Relaxed structures from a DFT study of the reaction B(C2H5)3(g) → B(C2H5)2* + C2H5* (dissociative adsorption; B(C2H5)2 goes to the N atom and C2H5 to the In atom) at two bonded surface atoms (bare In and bare N) on clean InN(10-10)

They can include metastable forms and reference structures, such as a clean host or a free molecule. Learned potentials proposed many of the starting structures, and made any amorphous part.

A slab (16 H, 48 In and 48 N atoms), relaxed in r2SCAN+rVV10 with the first 48 atoms held:
112
Lattice="14.1508 0 0 0 11.4112 0 0 0 25" pbc="T T F"
H 0 5.147 6
H 3.538 5.147 6
H 7.075 5.147 6
H 10.613 5.147 6
H 0 10.852 6
H 3.538 10.852 6
H 7.075 10.852 6
H 10.613 10.852 6
H 0 2.487 6.701
H 3.538 2.487 6.701
H 7.075 2.487 6.701
H 10.613 2.487 6.701
H 0 8.193 6.701
H 3.538 8.193 6.701
H 7.075 8.193 6.701
H 10.613 8.193 6.701
In 0 0 7.658
In 3.538 0 7.658
In 7.075 0 7.658
In 10.613 0 7.658
N 0 2.165 7.658
N 3.538 2.165 7.658
N 7.075 2.165 7.658
N 10.613 2.165 7.658
In 0 5.706 7.658
In 3.538 5.706 7.658
In 7.075 5.706 7.658
In 10.613 5.706 7.658
N 0 7.87 7.658
N 3.538 7.87 7.658
N 7.075 7.87 7.658
N 10.613 7.87 7.658
In 1.769 2.853 8.68
In 5.307 2.853 8.68
In 8.844 2.853 8.68
In 12.382 2.853 8.68
N 1.769 5.018 8.68
N 5.307 5.018 8.68
N 8.844 5.018 8.68
N 12.382 5.018 8.68
In 1.769 8.558 8.68
In 5.307 8.558 8.68
In 8.844 8.558 8.68
In 12.382 8.558 8.68
N 1.769 10.723 8.68
N 5.307 10.723 8.68
N 8.844 10.723 8.68
N 12.382 10.723 8.68
N 1.769 2.129 10.703
N 5.306 2.13 10.703
N 8.844 2.13 10.702
N 12.382 2.13 10.704
In 1.768 5.655 10.737
In 5.306 5.655 10.737
In 8.844 5.655 10.738
In 12.383 5.655 10.738
N 1.768 7.835 10.702
N 5.307 7.835 10.702
N 8.844 7.834 10.703
N 12.382 7.835 10.704
In 1.769 11.361 10.738
In 5.307 11.361 10.738
In 8.844 11.361 10.737
In 12.382 11.361 10.738
In 0 2.846 11.697
In 3.538 2.846 11.697
In 7.075 2.846 11.697
In 10.613 2.846 11.697
In -0.001 8.551 11.696
In 3.538 8.552 11.695
In 7.076 8.551 11.696
In 10.613 8.551 11.697
N 0.001 4.998 11.767
N 3.537 4.999 11.767
N 7.075 5 11.767
N 10.613 4.999 11.768
N 0 10.704 11.768
N 3.538 10.704 11.768
N 7.077 10.705 11.768
N 10.613 10.704 11.767
N 0 2.117 13.782
N 3.538 2.115 13.78
N 7.076 2.116 13.78
N 10.613 2.115 13.78
N 0 7.822 13.78
N 3.537 7.821 13.779
N 7.076 7.821 13.78
N 10.613 7.823 13.781
In -0.001 5.667 13.885
In 3.537 5.667 13.884
In 7.076 5.667 13.883
In 10.613 5.668 13.883
In -0.001 11.374 13.885
In 3.539 11.373 13.885
In 7.077 11.373 13.884
In 10.614 11.372 13.883
In 1.77 3.001 14.546
In 5.307 3.003 14.544
In 8.845 3.002 14.544
In 12.381 3.003 14.543
In 1.769 8.71 14.541
In 5.306 8.707 14.543
In 8.844 8.71 14.544
In 12.383 8.709 14.543
N 1.768 5.02 14.826
N 5.308 5.022 14.824
N 8.844 5.021 14.827
N 12.381 5.023 14.828
N 1.769 10.728 14.828
N 5.308 10.726 14.825
N 8.845 10.729 14.83
N 12.382 10.728 14.829

A molecule (1 B, 6 C and 15 H atoms), relaxed in r2SCAN+rVV10:
22
pbc="F F F"
B 0.04 -0.107 -0.212
C -0.103 -0.525 -1.72
C -0.023 0.772 -2.553
H -0.126 0.566 -3.62
H -0.813 1.473 -2.275
H 0.934 1.279 -2.409
H 0.687 -1.207 -2.052
H -1.064 -1.008 -1.923
C 1.454 -0.186 0.467
C 1.668 0.527 1.801
H 2.671 0.36 2.2
H 1.532 1.605 1.697
H 0.955 0.186 2.555
H 1.64 -1.266 0.586
H 2.219 0.115 -0.26
C -1.239 0.328 0.588
C -1.741 -0.933 1.326
H -2.65 -0.725 1.894
H -1.97 -1.74 0.625
H -0.993 -1.311 2.026
H -1.041 1.109 1.328
H -2.038 0.689 -0.068

A slab (1 B, 6 C, 31 H, 48 In and 48 N atoms), relaxed in r2SCAN+rVV10 with the first 48 atoms held:
134
Lattice="14.1508 0 0 0 11.4112 0 0 0 25" pbc="T T F"
H 0 5.147 6
H 3.538 5.147 6
H 7.075 5.147 6
H 10.613 5.147 6
H 0 10.852 6
H 3.538 10.852 6
H 7.075 10.852 6
H 10.613 10.852 6
H 0 2.487 6.701
H 3.538 2.487 6.701
H 7.075 2.487 6.701
H 10.613 2.487 6.701
H 0 8.193 6.701
H 3.538 8.193 6.701
H 7.075 8.193 6.701
H 10.613 8.193 6.701
In 0 0 7.658
In 3.538 0 7.658
In 7.075 0 7.658
In 10.613 0 7.658
N 0 2.165 7.658
N 3.538 2.165 7.658
N 7.075 2.165 7.658
N 10.613 2.165 7.658
In 0 5.706 7.658
In 3.538 5.706 7.658
In 7.075 5.706 7.658
In 10.613 5.706 7.658
N 0 7.87 7.658
N 3.538 7.87 7.658
N 7.075 7.87 7.658
N 10.613 7.87 7.658
In 1.769 2.853 8.68
In 5.307 2.853 8.68
In 8.844 2.853 8.68
In 12.382 2.853 8.68
N 1.769 5.018 8.68
N 5.307 5.018 8.68
N 8.844 5.018 8.68
N 12.382 5.018 8.68
In 1.769 8.558 8.68
In 5.307 8.558 8.68
In 8.844 8.558 8.68
In 12.382 8.558 8.68
N 1.769 10.723 8.68
N 5.307 10.723 8.68
N 8.844 10.723 8.68
N 12.382 10.723 8.68
N 1.773 2.133 10.704
N 5.307 2.128 10.698
N 8.842 2.133 10.704
N 12.382 2.13 10.703
In 1.781 5.654 10.744
In 5.305 5.663 10.73
In 8.83 5.654 10.743
In 12.379 5.658 10.73
N 1.779 7.833 10.706
N 5.305 7.836 10.698
N 8.839 7.833 10.701
N 12.383 7.837 10.702
In 1.772 11.361 10.737
In 5.306 11.36 10.734
In 8.845 11.363 10.735
In 12.383 11.361 10.736
In 0.001 2.845 11.696
In 3.545 2.838 11.701
In 7.071 2.834 11.699
In 10.613 2.845 11.696
N -0.001 4.998 11.749
In 0.005 8.551 11.692
In 3.548 8.55 11.713
In 7.067 8.556 11.698
In 10.61 8.553 11.69
N 3.561 4.996 11.797
N 7.051 4.991 11.792
N 10.608 4.997 11.755
N 0.002 10.705 11.763
N 3.54 10.704 11.764
N 7.075 10.71 11.761
N 10.613 10.706 11.764
N -0.001 2.111 13.78
N 3.547 2.113 13.773
N 7.079 2.115 13.78
N 10.609 2.115 13.782
N -0.001 7.825 13.775
N 3.56 7.827 13.79
N 7.061 7.822 13.756
N 10.618 7.825 13.771
In 3.529 5.677 13.893
In 7.064 5.671 13.883
In 10.614 5.673 13.865
In 14.135 5.67 13.858
In 0.002 11.368 13.88
In 3.549 11.358 13.88
In 7.072 11.36 13.878
In 10.611 11.369 13.882
In 1.77 2.991 14.543
In 8.844 3.004 14.55
In 12.382 2.998 14.545
In 1.776 8.699 14.541
In 8.837 8.693 14.529
In 12.383 8.71 14.543
In 5.314 2.912 14.616
In 5.323 8.688 14.658
N 1.748 5.014 14.774
N 8.844 5.031 14.799
N 12.375 5.02 14.813
N 1.773 10.72 14.814
N 5.311 10.733 14.841
N 8.842 10.712 14.814
N 12.382 10.73 14.824
N 5.289 4.989 14.948
H 6.646 7.048 16.243
H 4.863 7.327 16.347
H 3.598 2.882 16.46
H 7.435 4.291 16.637
B 5.349 5.204 16.563
H 6.131 3.117 16.826
H 3.102 5.472 16.772
C 5.738 6.801 16.815
C 6.469 4.143 17.139
C 3.902 4.914 17.275
C 3.47 3.456 17.399
H 2.414 3.346 17.67
H 4.055 2.905 18.139
C 5.896 7.36 18.228
H 5.939 8.452 18.242
H 3.939 5.315 18.296
C 6.698 4.068 18.648
H 6.818 6.996 18.679
H 7.247 3.17 18.945
H 5.071 7.054 18.872
H 7.282 4.924 18.988
H 5.758 4.077 19.203

A slab (1 B, 6 C, 31 H, 48 In and 48 N atoms), relaxed in r2SCAN+rVV10 with the first 48 atoms held:
134
Lattice="14.1508 0 0 0 11.4112 0 0 0 25" pbc="T T F"
H 0 5.147 6
H 3.538 5.147 6
H 7.075 5.147 6
H 10.613 5.147 6
H 0 10.852 6
H 3.538 10.852 6
H 7.075 10.852 6
H 10.613 10.852 6
H 0 2.487 6.701
H 3.538 2.487 6.701
H 7.075 2.487 6.701
H 10.613 2.487 6.701
H 0 8.193 6.701
H 3.538 8.193 6.701
H 7.075 8.193 6.701
H 10.613 8.193 6.701
In 0 0 7.658
In 3.538 0 7.658
In 7.075 0 7.658
In 10.613 0 7.658
N 0 2.165 7.658
N 3.538 2.165 7.658
N 7.075 2.165 7.658
N 10.613 2.165 7.658
In 0 5.706 7.658
In 3.538 5.706 7.658
In 7.075 5.706 7.658
In 10.613 5.706 7.658
N 0 7.87 7.658
N 3.538 7.87 7.658
N 7.075 7.87 7.658
N 10.613 7.87 7.658
In 1.769 2.853 8.68
In 5.307 2.853 8.68
In 8.844 2.853 8.68
In 12.382 2.853 8.68
N 1.769 5.018 8.68
N 5.307 5.018 8.68
N 8.844 5.018 8.68
N 12.382 5.018 8.68
In 1.769 8.558 8.68
In 5.307 8.558 8.68
In 8.844 8.558 8.68
In 12.382 8.558 8.68
N 1.769 10.723 8.68
N 5.307 10.723 8.68
N 8.844 10.723 8.68
N 12.382 10.723 8.68
N 1.771 2.133 10.703
N 5.308 2.13 10.699
N 8.843 2.132 10.704
N 12.386 2.127 10.701
In 1.782 5.655 10.743
In 5.307 5.664 10.73
In 8.832 5.652 10.745
In 12.386 5.658 10.732
N 1.771 7.833 10.7
N 5.306 7.837 10.696
N 8.833 7.831 10.705
N 12.379 7.837 10.705
In 1.768 11.363 10.735
In 5.308 11.361 10.734
In 8.843 11.36 10.737
In 12.382 11.358 10.737
In 0.002 2.844 11.696
In 3.542 2.835 11.698
In 7.073 2.84 11.697
In 10.617 2.845 11.691
In 10.604 8.545 11.698
In 0.002 8.55 11.694
In 3.542 8.561 11.692
In 7.065 8.552 11.71
N 0.006 4.998 11.759
N 3.561 4.991 11.791
N 7.051 4.997 11.798
N 10.615 4.998 11.751
N 0.001 10.704 11.765
N 3.538 10.715 11.763
N 7.074 10.705 11.763
N 10.612 10.698 11.762
N 3.543 7.824 13.743
N 0.007 2.111 13.781
N 3.546 2.127 13.781
N 7.067 2.109 13.774
N 10.629 2.098 13.769
N -0.001 7.823 13.777
N 7.052 7.828 13.781
N 10.603 7.82 13.786
In 0.004 5.67 13.872
In 3.541 5.677 13.881
In 7.087 5.678 13.896
In 10.626 5.664 13.864
In 0.002 11.365 13.883
In 3.545 11.37 13.881
In 7.063 11.354 13.88
In 10.614 11.356 13.878
In 1.771 3 14.547
In 8.854 2.966 14.526
In 12.387 2.996 14.544
In 1.779 8.699 14.536
In 12.379 8.699 14.548
In 5.312 2.948 14.592
In 5.283 8.685 14.632
In 8.828 8.697 14.563
N 1.772 5.024 14.809
N 8.861 4.982 14.763
N 12.389 5.017 14.814
N 1.774 10.72 14.817
N 5.302 10.725 14.837
N 8.84 10.723 14.818
N 12.383 10.719 14.824
N 5.318 5.018 14.955
H 3.569 6.832 16.273
H 7.638 6.911 16.294
H 5.224 7.484 16.449
H 5.446 2.202 16.59
H 3.347 3.951 16.64
B 5.215 5.255 16.576
C 4.501 6.714 16.846
H 7.3 4.41 16.896
C 4.277 4.057 17.222
C 6.685 5.223 17.31
C 7.527 6.502 17.307
C 4.926 2.69 17.455
H 8.542 6.333 17.676
H 4.22 1.919 17.769
H 7.073 7.286 17.919
H 5.727 2.755 18.193
H 3.936 4.381 18.212
C 4.218 7.091 18.298
H 6.53 4.948 18.363
H 3.934 8.14 18.417
H 3.391 6.489 18.679
H 5.081 6.902 18.937

A slab (1 B, 6 C, 31 H, 48 In and 48 N atoms), relaxed in r2SCAN+rVV10 with the first 48 atoms held:
134
Lattice="14.1508 0 0 0 11.4112 0 0 0 25" pbc="T T F"
H 0 5.147 6
H 3.538 5.147 6
H 7.075 5.147 6
H 10.613 5.147 6
H 0 10.852 6
H 3.538 10.852 6
H 7.075 10.852 6
H 10.613 10.852 6
H 0 2.487 6.701
H 3.538 2.487 6.701
H 7.075 2.487 6.701
H 10.613 2.487 6.701
H 0 8.193 6.701
H 3.538 8.193 6.701
H 7.075 8.193 6.701
H 10.613 8.193 6.701
In 0 0 7.658
In 3.538 0 7.658
In 7.075 0 7.658
In 10.613 0 7.658
N 0 2.165 7.658
N 3.538 2.165 7.658
N 7.075 2.165 7.658
N 10.613 2.165 7.658
In 0 5.706 7.658
In 3.538 5.706 7.658
In 7.075 5.706 7.658
In 10.613 5.706 7.658
N 0 7.87 7.658
N 3.538 7.87 7.658
N 7.075 7.87 7.658
N 10.613 7.87 7.658
In 1.769 2.853 8.68
In 5.307 2.853 8.68
In 8.844 2.853 8.68
In 12.382 2.853 8.68
N 1.769 5.018 8.68
N 5.307 5.018 8.68
N 8.844 5.018 8.68
N 12.382 5.018 8.68
In 1.769 8.558 8.68
In 5.307 8.558 8.68
In 8.844 8.558 8.68
In 12.382 8.558 8.68
N 1.769 10.723 8.68
N 5.307 10.723 8.68
N 8.844 10.723 8.68
N 12.382 10.723 8.68
N 1.772 2.133 10.705
N 5.31 2.129 10.699
N 8.834 2.136 10.71
N 12.381 2.124 10.699
In 1.78 5.653 10.741
In 5.31 5.668 10.727
In 8.83 5.65 10.746
In 12.385 5.661 10.728
N 1.775 7.831 10.701
N 5.308 7.842 10.698
N 8.836 7.831 10.704
N 12.384 7.839 10.707
In 1.768 11.363 10.735
In 5.308 11.361 10.734
In 8.843 11.364 10.737
In 12.382 11.355 10.737
In 3.547 2.835 11.698
In 7.063 2.841 11.713
In 10.615 2.844 11.691
In 14.148 2.843 11.691
N 10.616 4.997 11.745
In 0.008 8.546 11.702
In 10.608 8.547 11.697
In 3.542 8.56 11.696
In 7.07 8.558 11.704
N 0.002 4.996 11.752
N 3.563 4.991 11.781
N 7.047 4.998 11.799
N 0.002 10.699 11.763
N 3.538 10.713 11.762
N 7.075 10.712 11.768
N 10.611 10.699 11.761
N 3.559 2.121 13.778
N 7.044 2.122 13.804
N 10.625 2.096 13.768
N 14.141 2.096 13.77
N 0.015 7.82 13.79
N 3.546 7.826 13.753
N 7.065 7.832 13.775
N 10.608 7.822 13.784
In 3.535 5.68 13.862
In 7.082 5.684 13.895
In 10.628 5.665 13.854
In 14.149 5.663 13.863
In 0.001 11.353 13.88
In 3.546 11.366 13.879
In 7.063 11.365 13.887
In 10.618 11.354 13.878
In 1.765 2.963 14.525
In 8.851 2.964 14.526
In 12.382 2.995 14.542
In 5.292 2.966 14.639
In 1.79 8.698 14.571
In 5.297 8.693 14.607
In 8.837 8.702 14.562
In 12.386 8.69 14.551
N 8.863 4.981 14.736
N 1.767 4.982 14.758
N 12.386 5.016 14.815
N 1.775 10.726 14.822
N 5.303 10.726 14.837
N 8.842 10.728 14.817
N 12.384 10.711 14.826
N 5.3 5.059 14.958
H 2.565 6.573 16.207
H 7.629 6.927 16.317
H 5.135 7.498 16.427
H 3.351 4.009 16.635
B 5.247 5.252 16.583
H 7.319 4.344 16.736
H 4.825 3.034 16.851
C 4.61 6.713 17.038
C 4.326 4.005 17.148
C 3.106 6.987 17.064
C 6.747 5.14 17.238
H 2.882 8.058 17.179
C 7.615 6.403 17.284
H 8.658 6.183 17.524
H 2.651 6.493 17.927
H 4.997 6.952 18.036
H 7.24 7.117 18.021
H 6.641 4.801 18.277
C 4.096 3.889 18.653
H 3.415 3.076 18.915
H 3.664 4.815 19.039
H 5.031 3.722 19.188
